Relaxed structures: P42/nmc ZrO2(101) on I41/a HfGeO4(112)

2 cells of ZrO2(101) on 1 of HfGeO4(112), with [10-1] along [11-1]; the film is strained by −1.2% and −4.7% in the plane and +5.3% along its normal. The learned potential PET-MAD placed the film on the substrate, for up to three pairs of terminations. DFT then relaxed up to 6 Å on each side of the interface, with the rest of the substrate held and the rest of the film rigid, and the same atoms of each slab alone.

The interface (14 Ge, 14 Hf, 112 O and 28 Zr atoms), relaxed in r2SCAN+rVV10:
168
Lattice="6.2493 0 0 0 6.8527 0 0 0 56" pbc="T T F"
O 2.695 5.784 7.59
O 4.712 3.279 7.859
O 2.474 1.771 8.032
O 5.192 0.227 8.215
Ge 4.273 1.759 8.581
O 0.428 4.764 8.57
Hf 4.267 5.142 8.635
Hf 1.325 6.735 8.701
Ge 1.375 3.243 8.782
O 0.533 1.866 9.442
O 2.748 3.931 9.606
O 3.033 6.616 9.861
O 4.401 2.028 10.378
O 4.696 4.81 10.738
O 0.507 6.568 10.724
O 0.866 3.599 11.357
Hf 6.183 1.688 11.517
Ge 3.097 0.02 11.59
Hf 3.118 3.423 11.579
Ge 6.217 5.102 11.565
O 2.163 1.508 11.761
O 2.57 5.347 12.311
O 4.657 0.341 12.351
O 4.883 3.101 12.685
O 0.089 5.466 13.296
O 0.308 1.386 13.63
O 2.402 3.226 13.676
O 2.761 0.2 14.223
Hf 4.984 0 14.422
Ge 1.86 1.713 14.422
Ge 4.984 3.426 14.422
Hf 1.86 5.139 14.422
O 4.083 4.939 14.622
O 4.442 1.913 15.169
O 0.287 3.753 15.214
O 0.506 6.526 15.549
O 1.967 2.04 16.161
O 2.187 4.813 16.496
O 4.281 6.652 16.541
O 4.639 3.627 17.088
Ge 0.614 0 17.288
Hf 3.738 1.713 17.288
Hf 0.614 3.426 17.288
Ge 3.738 5.139 17.288
O 5.962 1.513 17.488
O 0.071 5.34 18.035
O 2.165 0.327 18.08
O 2.385 3.099 18.415
O 3.846 5.466 19.026
O 4.065 1.386 19.361
O 6.16 3.226 19.407
O 0.269 0.2 19.953
Hf 2.492 0 20.153
Ge 5.617 1.713 20.153
Ge 2.492 3.426 20.153
Hf 5.617 5.139 20.153
O 1.591 4.939 20.353
O 1.949 1.913 20.9
O 4.044 3.753 20.945
O 4.263 6.526 21.28
O 5.725 2.046 21.888
O 5.94 4.806 22.219
O 1.792 6.647 22.279
O 2.151 3.627 22.825
Hf 1.245 1.714 23.027
Hf 4.366 3.421 23.028
Ge 1.236 5.13 23.004
Ge 4.361 6.851 23.016
O 3.471 1.511 23.22
O 5.907 0.34 23.802
O 3.843 5.342 23.789
O 6.12 3.119 24.168
O 1.308 5.429 24.731
O 1.58 1.402 25.085
O 3.674 3.212 25.221
O 4.014 0.205 25.73
Hf 6.223 0.037 25.872
Ge 6.221 3.452 25.909
Hf 3.076 5.157 25.89
Ge 3.103 1.706 25.95
O 5.34 4.965 26.214
O 5.694 1.938 26.642
O 1.558 3.705 26.686
O 1.702 6.51 26.886
O 3.162 1.836 27.75
O 3.306 5.016 27.99
O 5.78 6.816 28.154
O 5.948 3.535 28.529
Zr 1.864 3.484 28.789
Zr 1.941 6.847 28.828
Zr 5.098 1.76 28.924
Zr 5.035 5.188 29.081
O 1.05 1.688 29.402
O 1.12 5.22 29.617
O 3.757 0.102 29.824
O 3.705 3.333 29.859
O 5.271 1.721 31.074
O 5.202 5.178 31.121
O 1.631 3.428 31.41
O 1.675 0.057 31.467
Zr 3.911 0.041 31.943
Zr 3.914 3.433 31.917
Zr 0.844 5.167 32.146
Zr 0.805 1.744 32.175
O 3.068 5.154 32.628
O 3.11 1.748 32.684
O 5.748 0.022 32.999
O 5.751 3.46 32.992
O 0.996 1.744 34.237
O 0.996 5.171 34.237
O 3.672 0.023 34.575
O 3.672 3.449 34.575
Zr 5.927 0.027 35.078
Zr 5.927 3.454 35.078
Zr 2.839 1.737 35.278
Zr 2.839 5.163 35.278
O 5.105 1.742 35.795
O 5.105 5.169 35.795
O 1.523 0.024 36.118
O 1.523 3.45 36.118
O 3.017 1.744 37.352
O 3.017 5.171 37.352
O 5.694 0.023 37.69
O 5.694 3.449 37.69
Zr 1.699 0.027 38.193
Zr 1.699 3.454 38.193
Zr 4.86 1.737 38.393
Zr 4.86 5.163 38.393
O 0.877 1.742 38.91
O 0.877 5.169 38.91
O 3.544 0.024 39.233
O 3.544 3.45 39.233
O 5.038 1.744 40.467
O 5.038 5.171 40.467
O 1.465 0.023 40.805
O 1.465 3.449 40.805
Zr 3.72 0.027 41.308
Zr 3.72 3.454 41.308
Zr 0.632 1.737 41.508
Zr 0.632 5.163 41.508
O 2.898 1.742 42.025
O 2.898 5.169 42.025
O 5.565 0.024 42.348
O 5.565 3.45 42.348
O 0.785 1.738 43.574
O 0.785 5.164 43.574
O 3.522 0.027 43.882
O 3.522 3.453 43.882
Zr 5.775 0.025 44.46
Zr 2.645 1.74 44.539
Zr 5.775 3.451 44.46
Zr 2.645 5.166 44.539
O 4.907 1.739 45.172
O 4.907 5.165 45.172
O 1.393 0.026 45.407
O 1.393 3.452 45.407
O 2.816 1.738 46.602
O 2.816 5.165 46.602
O 5.62 0.025 46.879
O 5.62 3.452 46.879
Zr 1.608 0.024 47.537
Zr 4.662 1.739 47.506
Zr 1.608 3.451 47.537
Zr 4.662 5.165 47.506
O 0.722 1.739 48.296
O 0.722 5.165 48.296
O 3.549 0.026 48.423
O 3.549 3.453 48.423

The strained slab of P42/nmc ZrO2(101) alone (56 O and 28 Zr atoms), relaxed in r2SCAN+rVV10:
84
Lattice="6.2493 0 0 0 6.8527 0 0 0 33.6" pbc="T T F"
O 2.98 1.742 6.669
O 2.98 5.17 6.668
O 5.803 0.029 6.783
O 5.806 3.455 6.785
Zr 4.922 1.742 7.549
Zr 4.922 5.169 7.549
Zr 1.865 0.027 7.572
Zr 1.862 3.454 7.575
O 0.902 1.74 8.203
O 0.902 5.169 8.203
O 3.723 0.029 8.472
O 3.723 3.456 8.471
O 5.136 1.743 9.681
O 5.136 5.169 9.681
O 1.64 0.029 9.912
O 1.639 3.455 9.91
Zr 3.886 0.028 10.54
Zr 3.887 3.454 10.539
Zr 0.762 1.742 10.631
Zr 0.762 5.168 10.631
O 3.015 1.741 11.217
O 3.015 5.167 11.217
O 5.756 0.031 11.508
O 5.756 3.457 11.508
O 0.975 1.747 12.742
O 0.975 5.173 12.742
O 3.651 0.026 13.08
O 3.651 3.452 13.08
Zr 5.906 0.03 13.583
Zr 5.906 3.456 13.583
Zr 2.818 1.739 13.783
Zr 2.818 5.166 13.783
O 5.084 1.745 14.3
O 5.084 5.171 14.3
O 1.501 0.027 14.624
O 1.501 3.453 14.624
O 2.996 1.747 15.857
O 2.996 5.173 15.857
O 5.672 0.026 16.195
O 5.672 3.452 16.195
Zr 1.677 0.03 16.698
Zr 1.677 3.456 16.698
Zr 4.839 1.739 16.898
Zr 4.839 5.166 16.898
O 0.856 1.745 17.415
O 0.856 5.171 17.415
O 3.523 0.027 17.739
O 3.523 3.453 17.739
O 5.017 1.747 18.972
O 5.017 5.173 18.972
O 1.444 0.026 19.31
O 1.444 3.452 19.31
Zr 3.698 0.03 19.813
Zr 3.698 3.456 19.813
Zr 0.61 1.739 20.013
Zr 0.61 5.166 20.013
O 2.877 1.745 20.53
O 2.877 5.171 20.53
O 5.543 0.027 20.854
O 5.543 3.453 20.854
O 0.763 1.74 22.079
O 0.763 5.166 22.079
O 3.5 0.029 22.387
O 3.5 3.455 22.387
Zr 5.754 0.027 22.966
Zr 2.624 1.742 23.045
Zr 5.754 3.453 22.966
Zr 2.624 5.168 23.045
O 4.885 1.741 23.678
O 4.885 5.168 23.678
O 1.372 0.028 23.912
O 1.372 3.455 23.912
O 2.795 1.741 25.107
O 2.795 5.167 25.107
O 5.598 0.028 25.384
O 5.598 3.454 25.384
Zr 1.586 0.027 26.042
Zr 4.641 1.741 26.011
Zr 1.586 3.453 26.042
Zr 4.641 5.168 26.011
O 0.7 1.742 26.802
O 0.7 5.168 26.802
O 3.528 0.029 26.928
O 3.528 3.455 26.928
